Relaxed structures: amorphous Zr0.7Be0.3O1.7 on 4H-SiC

The learned potential PET-MAD made the insulator by melting and quenching. DFT then relaxed each cell, the stacks only partly.

A cell of the glass alone (12 Be, 68 O and 28 Zr atoms), relaxed in r2SCAN:
108
Lattice="10.7162 -0.2489 -0.2132 -0.2489 10.8232 0.2961 -0.2132 0.2961 11.0307" pbc="T T T"
O 8.381 6.543 0.032
O 7.919 0.784 0.183
Be 1.866 3.63 0.217
Be 3.906 1.281 0.269
Be 9.031 -0.185 0.376
O 10.546 0.099 0.387
Zr 6.739 8.024 0.443
O 1.137 7.372 0.465
O 5.617 1.658 0.647
Zr 0.095 8.995 0.645
O 4.08 5.547 0.811
O 8.516 9.13 1.005
O 6.375 4.277 1.094
Be 9.02 6.12 1.409
Zr 7.374 2.484 1.463
Zr 2.27 6.183 1.524
O 5.626 9.613 1.457
Be 5.455 0.299 1.629
O 3.846 0.549 1.706
O 1.841 4.201 1.777
O 6.146 7.092 2.039
Be 0.449 0.156 2.144
O 9.579 4.824 2.066
Zr 0.106 3.312 2.428
Zr 4.75 4.24 2.358
O 9.333 7.265 2.434
O 1.184 9.661 2.351
O 9.045 1.878 2.563
Be 8.737 8.715 2.589
O 1.114 1.486 2.693
O 3.456 7.562 2.671
O 6.576 0.658 2.811
O 9.739 10.002 3.1
Zr 5.245 8.478 3.172
O 3.615 2.819 3.286
O 6.31 3.112 3.283
O 1.237 6.578 3.272
Zr 2.974 0.847 3.446
Zr 8.392 0.228 3.673
O 7.481 9.009 3.689
Zr 2 8.512 3.844
Zr 10.159 5.91 3.885
Be 6.194 1.712 3.963
O 4.362 5.14 4.043
O 3.67 9.739 4.045
O 0.204 4.113 4.262
Be 10.383 9.499 4.538
O 4.872 1.281 4.748
O 0.017 8.184 4.897
O 5.647 7.578 5.041
O 1.186 10.399 5.029
O 7.434 1.254 5.239
O 8.309 6.254 5.15
Zr 4.064 3.267 5.336
O 9.099 9.959 5.465
O 2.328 2.121 5.573
Zr 4.203 6.365 5.741
O 2.567 7.597 5.655
Zr 7.844 8.271 5.742
O 10.524 1.861 5.929
O 0.125 5.805 6.132
O 2.83 4.662 6.153
O 5.652 4.701 6.217
Zr 0.927 3.903 6.271
Zr 1.144 0.607 6.536
Zr 5.683 0.559 6.48
Zr 7.494 5.113 6.629
O 6.518 9.528 6.693
Zr 0.901 7.552 6.859
Zr 8.85 1.368 7.054
O 4.76 2.359 7.135
O 8.606 3.471 7.072
O 9.646 7.947 7.257
O 7.225 7.19 7.498
O 4.424 6.911 7.655
O 4.205 10.111 7.749
O 9.903 10.682 7.758
O 7.044 0.918 7.948
O 1.195 9.421 7.872
Be 10.245 9.23 8.149
O 1.96 1.151 8.303
O 0.64 4.012 8.305
O 1.859 6.518 8.283
Zr 5.518 8.464 8.272
Be 5 3.271 8.376
O 7.797 5.159 8.732
O 9.633 1.807 8.936
Zr 8.798 7.066 9.05
O 4.553 4.618 9.076
Be 1.005 5.42 9.074
O 10.223 5.737 9.178
O 6.167 2.896 9.313
Zr 9.399 3.774 9.291
Zr 2.735 10.119 9.304
Zr 3.521 6.292 9.575
O 9.718 8.802 9.611
O 3.638 8.38 9.72
O 6.307 9.594 9.808
Zr 6.2 0.909 9.901
O 4.168 0.611 10.018
Zr 0.814 1.615 10.037
O 5.799 6.929 9.96
Zr 6.37 4.84 10.171
O 1.905 5.254 10.383
O 1.232 10.434 10.633
O 2.435 2.51 10.922
O 8.114 3.739 10.878
O 0.082 3.42 11.067

A cell of the glass alone (12 Be, 68 O and 28 Zr atoms), relaxed in r2SCAN:
108
Lattice="10.6055 -0.3036 0.127 -0.3036 10.9538 0.1879 0.127 0.1879 10.9477" pbc="T T T"
O 2.538 1.25 0.24
Be 2.915 2.765 0.42
O 4.506 2.899 0.426
O 9.876 8.252 0.415
O 2.022 4.001 0.619
O 4.691 10.259 0.576
Zr 8.419 4.989 0.699
O 5.388 7.253 0.856
O 1.835 7.209 1.023
O 2.241 9.751 1.022
Be 7.498 0.671 1.252
Be 2.026 0.28 1.427
O 6.275 4.509 1.385
Zr 0.987 5.357 1.479
Zr 3.643 8.222 1.511
O 0.162 10.779 1.658
Zr 0.54 8.756 1.843
O 7.986 10.234 1.782
O 9.744 4.127 1.994
Be 4.96 10.662 2.003
O 6.141 0.92 2.204
O 8.465 1.703 2.2
O 8.033 6.309 2.185
Be 9.68 2.681 2.323
Zr 5.231 2.971 2.395
Zr 5.986 6.27 2.627
O 0.281 2.252 2.737
Zr 9.715 0.128 2.905
O -0.146 7.081 2.868
O 2.55 0.48 2.968
O 3.996 6.648 2.959
O 4.501 9.578 3.005
O 3.344 3.13 3.111
O 6.783 8.113 3.326
Be 7.312 1.362 3.387
O 2.09 8.529 3.364
O 1.621 5.371 3.511
O 5.294 4.583 3.742
O 6.684 2.645 3.887
O 9.705 9.022 3.866
Zr 8.598 7.196 3.975
Zr 1.793 2.11 4.147
O 7.969 0.26 4.365
Zr 3.422 5.053 4.353
Zr 2.964 10.11 4.528
O 0.157 0.59 4.579
Zr 1.103 7.171 4.633
Zr 6.194 9.587 4.625
O 7.084 5.865 4.717
O 5.04 0.072 4.863
Be 10.289 9.648 5.258
O 4.903 8.128 5.379
Zr 6.631 3.811 5.51
O 9.905 6.233 5.491
O 2.559 0.776 5.572
O 0.414 3.003 5.575
O 2.859 3.451 5.644
O 1.062 9.192 5.604
O 7.591 8.313 5.741
O 8.484 3.13 5.819
O 2.588 6.412 5.777
Zr 9.516 1.239 6.213
O 4.825 5.08 6.278
O 5.264 2.5 6.385
Zr 6.185 6.808 6.381
O 9.522 9.919 6.615
Be 4.151 3.568 6.677
Be 4.503 8.776 6.816
O 3.273 9.732 6.832
Zr 9.63 4.654 6.935
Zr 4.763 0.564 6.969
O 5.844 9.831 6.971
O 7.514 5.17 7.191
Zr 1.522 2.99 7.333
Zr 1.276 10.503 7.311
O 0.484 1.19 7.398
O 1.081 4.957 7.444
O 8.143 0.613 7.632
Zr 7.843 9.436 7.64
Zr 3.098 5.811 7.814
O 4.516 7.494 7.765
O 3.338 3.778 8.044
O 2.943 0.936 8.12
O 9.776 2.945 8.087
O 7.063 7.465 8.115
O 9.469 6.136 8.427
Be 7.882 6.118 8.511
O 6.511 2.894 8.803
O 1.884 7.069 8.884
O 5.199 0.201 8.956
O 9.318 8.877 9.004
O 1.635 9.553 9.158
Zr 8.347 2.015 9.302
Be 2.617 8.338 9.297
O 4.683 5.633 9.433
Zr -0.049 7.669 9.506
Zr 5.621 7.504 9.725
O 6.822 9.379 9.832
O 9.777 0.687 10.028
O 7.265 5.93 10.021
Zr 5.934 4.131 10.145
O 3.836 8.562 10.153
Zr 3.14 10.916 10.186
Be 5.895 10.682 10.311
O 7.318 0.743 10.655
O 8.084 3.464 10.73
Zr 8.668 10.013 10.79
O 10.344 5.851 10.972

A cell of the glass alone (12 Be, 68 O and 28 Zr atoms), relaxed in r2SCAN:
108
Lattice="10.9705 0.1136 -0.0414 0.1136 11.1136 0.0784 -0.0414 0.0784 10.506" pbc="T T T"
O 3.38 1.826 0.053
Be 1.06 10.305 0.137
O 3.747 4.885 0.203
Zr 5.139 3.178 0.369
O 8.43 4.779 0.431
O 5.118 9.068 0.393
Be 8.02 3.168 0.455
O 9.484 2.543 0.604
Be 1.896 8.275 0.641
Zr 4.771 6.679 0.827
O 8.323 11.082 0.934
O 2.532 9.793 0.97
O 1.098 2.585 1.089
Zr 7.081 9.327 1.091
Zr 4.244 10.977 1.117
Zr 10.571 4.19 1.351
O 8.611 7.929 1.404
O 6.859 2.65 1.506
O 0.1 10.287 1.463
Zr 9.848 0.982 1.816
O 5.741 5.061 1.861
Zr 7.687 6.047 1.935
O 1.26 7.778 2.044
O 6.304 7.633 2.246
O 5.951 10.885 2.246
O 4.247 2.977 2.398
O 9.693 5.845 2.437
O 2.855 0.704 2.458
O 1.588 4.661 2.546
O 3.885 7.161 2.534
Zr 10.276 7.771 2.582
Zr 2.258 2.652 2.795
Zr 1.652 10.288 2.961
O 10.294 3.211 3.062
Be 5.106 4.097 3.187
O 8.558 1.036 3.304
Zr 6.657 1.462 3.26
Zr 2.223 6.334 3.329
O 0.356 0.779 3.423
O 9.518 9.132 3.74
O 3.361 9.562 3.666
O 4.12 5.135 4.041
O 7.246 5.916 3.972
Zr 5.406 6.927 4.03
O 6.272 3.376 4.084
O 0.438 6.72 4.345
Zr 10.549 2.258 4.823
O 1.684 2.673 4.781
O 1.141 9.577 4.933
O 6.491 0.44 5.086
O 3.084 7.096 5.142
O 5.38 8.518 5.196
O 8.561 2.688 5.344
Zr 7.435 4.383 5.53
Zr 10.147 9.619 5.538
Zr 3.106 9.144 5.558
O 9.958 0.522 5.825
O 9.391 5.054 5.831
O 5.73 5.767 6.132
Zr 3.649 5.379 6.167
Zr 10.907 6.153 6.171
O 3.998 3.472 6.282
Zr 7.836 1.097 6.424
O 9.851 7.821 6.428
O 8.264 9.98 6.552
O 4.237 10.468 6.573
O 1.704 4.883 6.676
Zr 6.18 9.67 6.689
O 0.094 2.458 6.929
Zr 2.172 2.673 6.908
O 6.611 2.944 6.978
O 1.887 0.626 7.069
O 7.265 7.824 7.328
Be 4.99 2.911 7.441
Be 3.394 0.298 7.506
O 2.231 8.744 7.513
O 6.464 0.259 7.827
O 10.669 9.738 7.817
Zr -0.015 0.624 7.938
O 4.001 1.732 7.855
O 3.817 6.119 8.09
Zr 5.94 6.488 8.094
O 5.086 8.454 8.105
O 7.495 5.111 8.249
Zr 8.845 8.599 8.242
O 8.966 1.05 8.278
O 0.651 6.79 8.276
Be 0.875 8.514 8.339
Be 6.79 3.685 8.442
O 5.206 3.834 8.829
O 1.886 3.337 8.971
Zr 3.455 8.925 9.096
O 3.625 10.864 9.211
Be 4.115 1.215 9.317
Zr 2.259 5.293 9.316
O 9.208 6.859 9.293
Be 10.683 6.473 9.387
Zr 7.414 0.752 9.562
O 7.313 2.806 9.616
Be 8.087 5.735 9.595
O 7.688 9.559 9.62
O 0.848 0.712 9.775
O 1.043 8.939 9.879
Be 1.748 2.146 10.227
O 6.485 6.591 10.159
O 5.445 1.055 10.254
O 0.45 5.435 10.416
O 2.932 7.372 10.41

A cell of the glass alone (12 Be, 68 O and 28 Zr atoms), relaxed in r2SCAN:
108
Lattice="10.6553 0.3252 0.0045 0.3252 10.8607 0.2908 0.0045 0.2908 11.0726" pbc="T T T"
O 3.698 7.769 0.267
O 7.657 8.869 0.359
O 5.766 10.784 0.37
Be 9.428 1.496 0.553
O 8.121 0.433 0.77
Be 7.207 1.92 0.811
Zr 8.127 6.598 0.976
O 2.828 10.781 0.992
O 8.602 2.785 1.081
O 2.436 4.784 1.104
O 6.063 7.01 1.173
O 0.106 0.721 1.274
O 0.545 7.619 1.414
O 9.963 5.481 1.533
Zr 4.287 5.934 1.465
Zr 4.194 0.619 1.592
Zr 2.424 8.761 1.609
O 5.985 1.938 1.787
O 4.637 9.303 2.14
O 7.548 5.141 2.202
Zr 8.021 9.702 2.245
Be 4.983 2.966 2.385
O 8.756 7.809 2.39
Zr 1.079 5.663 2.457
O 3.613 2.274 2.641
Zr 9.122 3.935 2.649
O 5.125 4.477 2.606
O 2.895 6.867 2.623
Be 10.269 8.258 2.751
Zr 0.117 0.247 3.185
O 9.794 9.834 3.194
O 1.948 9.667 3.348
Be 6.478 4.9 3.376
O 0.527 4.026 3.54
Be 5.076 9.371 3.674
O 6.715 9.476 3.743
O 9.57 2.182 3.787
O 0.345 7.081 3.868
Be 3.125 1.696 3.978
O 1.597 1.279 4.242
O 4.363 10.89 4.192
O 7.552 3.93 4.312
O 6.113 6.015 4.466
O 4.484 8.391 4.784
O 6.831 1.163 4.947
O 3.797 2.356 5.244
O 8.662 7.037 5.188
Zr 0.593 2.816 5.312
Zr 2.733 9.53 5.281
Zr 7.409 8.612 5.504
Zr 8.243 2.319 5.586
Zr 4.502 6.482 5.637
Zr 5.057 0.748 5.712
O 0.712 9.698 5.703
O 9.601 4.269 5.801
O 3.133 5.062 5.773
Zr 10.547 7.895 5.787
Zr 7.543 5.379 5.97
O 2.32 7.667 6
O 10.09 1.592 6.168
O 9.043 9.323 6.384
O 6.289 9.881 6.64
O 0.471 5.819 6.699
O 6.364 7.332 6.7
Zr 3.701 3.512 6.93
O 5.545 4.9 6.864
O 3.683 10.386 6.887
O 1.685 2.86 6.996
O 7.626 3.465 7.128
Be 9.964 5.146 7.175
O 5.045 1.792 7.414
Zr 10.316 10.656 7.546
O 8.675 6.036 7.593
Zr 2.025 6.603 7.777
O 4.138 6.834 7.754
O 8.292 1.03 7.935
O 0.431 8.091 7.975
Zr 5.261 8.757 7.974
Be 1.101 3.462 8.446
O 10.195 4.115 8.411
Be 2.951 10.516 8.376
O 2.254 4.692 8.534
O 1.337 10.813 8.517
Zr 8.504 3.047 8.903
O 4.512 3.663 8.948
Zr 5.584 5.568 8.922
O 3.527 9.097 8.991
O 3.117 0.742 9.143
Be 8.528 6.042 9.103
O 6.231 10.196 9.279
Zr 4.888 1.577 9.474
O 5.985 7.592 9.511
O 9.621 9.876 9.503
O 7.458 4.968 9.564
O 1.875 7.031 9.795
O 1.441 2.753 9.883
O 9.706 1.685 10.043
O 6.96 2.125 10.086
Zr 10.756 8.31 10.071
Be 2.749 8.359 10.098
Zr 8.038 10.954 10.079
Zr 1.215 0.763 10.212
O 9.174 6.956 10.2
Zr 2.938 4.055 10.46
O 4.51 5.489 10.639
O 1.555 9.385 10.737
O 3.932 2.433 11.091
Zr 5.558 9.003 11.115

A cell of the glass alone (12 Be, 68 O and 28 Zr atoms), relaxed in r2SCAN:
108
Lattice="10.9909 -0.1431 0.2263 -0.1431 11.2839 0.1841 0.2263 0.1841 10.8349" pbc="T T T"
O 5.373 5.408 0.309
O 9.656 6.03 0.417
Zr 0.491 5.863 0.562
O 1.965 1.623 0.669
Be 5.542 0.69 0.791
O 9.416 1.958 0.77
O 0.302 3.873 0.795
Be 6 6.826 0.904
O 7.452 7.511 0.856
O 4.223 2.908 1.034
O 6.761 1.706 1.059
O 6.079 10.383 1.105
O 2.494 6.442 1.263
Zr 6.105 3.752 1.518
O 1.032 9.86 1.64
Zr 8.246 0.201 1.705
O 8.129 4.158 1.738
O 4.397 0.449 1.982
Zr 8.452 6.184 2.078
Zr 3.008 1.799 2.407
O 6.317 5.939 2.385
Zr 9.821 3.124 2.502
O 9.157 9.913 2.511
O 10.691 7.008 2.615
O 4.578 8.026 2.779
Zr 5.208 9.991 2.991
Zr 10.791 8.993 3.129
O 8.801 1.595 3.222
Zr 2.826 6.985 3.205
O 6.87 0.026 3.26
O 0.541 2.918 3.547
O 5.909 3.04 3.466
O 3.122 3.446 3.619
O 9.709 4.897 3.569
O 1.344 5.516 3.72
Be 1.663 4.016 3.763
O 1.891 0.76 3.876
Be 10.867 6.008 3.936
O 1.771 8.524 3.906
O 8.083 6.884 4.037
Zr 6.013 6.956 4.178
O 4.133 5.969 4.32
Be 0.829 1.724 4.491
O 3.869 10.285 4.47
Zr 7.061 1.579 4.618
O 6.057 8.992 4.622
O 10.892 9.942 5.049
Zr 4.65 4.011 5.096
Zr 1.999 10.24 5.122
O 6.497 5.23 5.231
Zr 8.555 5.19 5.375
O 10.428 6.538 5.438
O 8.242 3.155 5.462
O 6.103 0.098 5.845
O 8.733 0.679 5.851
O 0.379 1.569 6.02
O 5.642 2.472 5.964
Be 0.168 5.588 6.125
O 2.626 3.426 6.232
Zr 4.886 9.655 6.224
O 3.031 0.153 6.421
O 10.304 4.18 6.468
O 8.48 8.658 6.51
Zr 9.533 10.312 6.516
Be 9.705 7.429 6.638
O 2.822 8.871 6.553
O 5.588 7.67 6.698
O 4.454 5.098 6.832
Zr 9.519 2.364 6.886
O 1.386 6.009 6.947
Zr 2.182 1.686 7.232
O 8.66 6.26 7.182
Be 4.94 6.407 7.534
Zr 5.728 1.17 7.593
O 10.741 8.143 7.626
Zr 2.755 4.758 7.823
Zr 7.254 7.52 7.849
Zr 1.75 7.809 7.9
O 7.58 1.864 8.027
O 4.103 2.264 8.049
O 5.248 10.367 8.181
O 3.639 6.932 8.352
O 10.053 10.64 8.373
O 6.096 6.048 8.631
O 1.763 3.308 8.915
Be 10.554 9.114 8.949
O 9.959 2.492 8.963
O 2.157 0.944 9.167
O 1.141 9.208 9.241
O 7.219 8.774 9.384
O 4.034 4.515 9.569
Be 5.894 4.905 9.692
O 1.701 6.353 9.684
O 5.321 1.013 10.036
Zr 8.098 2.187 9.999
Be 9.587 10.728 10.031
Zr 3.705 2.437 10.051
O 6.793 3.722 10.111
Zr 0.43 2.284 10.223
O 9.642 9.109 10.238
Zr 5.471 9.874 10.178
O 8.397 0.189 10.343
Zr 3.865 6.498 10.389
Be 8.285 8.524 10.535
O 10.97 0.187 10.6
O 3.563 10.007 10.585
Zr 1.675 10.574 10.595
O 5.148 7.958 10.893

A cell of the glass alone (12 Be, 68 O and 28 Zr atoms), relaxed in r2SCAN:
108
Lattice="10.838 0.027 -0.2124 0.027 11.1086 -0.0287 -0.2124 -0.0287 10.9456" pbc="T T T"
O 0.378 5.221 0.031
O 9.968 7.641 0.091
O 3.672 2.991 0.175
Be 8.346 3.76 0.186
Zr 2.576 5.048 0.311
Zr 3.962 10.251 0.44
O 10.774 0.323 0.531
O 4.405 8.202 0.588
O 8.149 10.27 0.591
Zr 5.683 2.356 0.791
Zr 10.727 2.426 1.016
O 7.29 7.882 1.135
Be 6.666 10.801 1.08
Zr 9.661 5.873 1.24
O 9.288 3.829 1.523
O 1.618 3.365 1.555
Be 5.828 8.261 1.617
O 6.819 1.089 1.823
O 3.802 1.166 1.82
Be 3.076 2.684 1.796
O 5.92 3.837 1.931
O 5.64 9.859 1.996
Zr 9.585 10.529 2.049
O 2.602 6.035 2.07
O 2.825 9.734 2.122
Be 8.118 7.813 2.505
O 9.9 1.427 2.633
O 9.531 8.564 2.612
Zr 3.446 7.786 2.717
O 8.318 6.198 2.895
O 5.326 7.32 2.859
O 3.542 3.6 3.047
Be 4.938 4.242 2.976
O 0.032 5.778 3.086
Be 7.142 0.827 3.295
O 8.079 10.598 3.429
Zr 3.651 0.059 3.494
Zr 1.772 4.749 3.835
Be 9.611 5.897 3.867
O 7.451 8.226 3.933
O 0.657 3.204 4.033
O 5.621 0.497 4.162
O 7.676 1.892 4.3
O 5.325 5.003 4.288
O 4.06 9.303 4.34
O 0.043 10.157 4.255
Zr 9.671 2.539 4.365
Zr 6.785 6.346 4.546
O 2.792 7.005 4.533
Zr 6.153 9.601 4.625
O 9.26 4.52 4.695
Zr 9.316 9.074 4.739
O 2.366 0.622 4.79
O 9.418 7.022 5.165
Be 4.52 4.081 5.266
O 3.071 4.333 5.65
O 0.782 5.495 5.723
O 5.658 7.74 5.69
O 10.432 1.302 5.76
Zr 6.478 1.492 5.891
O 7.783 10.056 5.879
Zr 1.026 10.842 5.914
O 5.468 3.169 6.037
Zr 3.652 7.983 5.978
O 7.335 5.535 6.384
Zr 9.696 5.427 6.451
O 5.333 10.595 6.467
O 7.912 2.861 6.598
O 10.242 9.66 6.563
Be 6.758 4.016 6.718
O 2.408 9.417 6.787
Zr 2.04 5.078 7.178
Be 0.033 1.814 7.393
O 0.236 3.427 7.357
O 3.353 6.691 7.606
Zr 8.658 10.432 7.71
O 1.304 0.889 7.892
O 7.046 0.883 7.901
O 0.316 5.994 8.208
O 9.657 1.077 8.291
O 6.455 4.07 8.299
O 8.998 4.502 8.253
Be 2.48 9.437 8.343
Zr 5.365 10.775 8.449
O 4.35 1.419 8.541
O 8.829 7.23 8.619
Zr 7.918 2.6 8.677
Zr 7.341 5.812 8.839
O 7.092 9.638 8.782
O 2.138 4.097 9.063
O 3.879 9.372 9.067
O 1.22 9.255 9.185
Zr -0.058 3.983 9.349
Zr 2.723 2.061 9.398
O 9.653 9.656 9.361
O 6.135 7.287 9.478
Zr 0.061 7.569 9.569
Zr 4.059 7.162 9.703
Zr 0.326 0.027 9.765
O 0.726 2.182 10.165
O 9.316 2.956 10.226
O 1.997 6.881 10.213
Zr 7.921 8.55 10.337
O 2.379 0.235 10.362
O 6.951 2.781 10.513
O 4.183 5.477 10.599
O 5.404 0.014 10.722
O 7.997 5.286 10.688
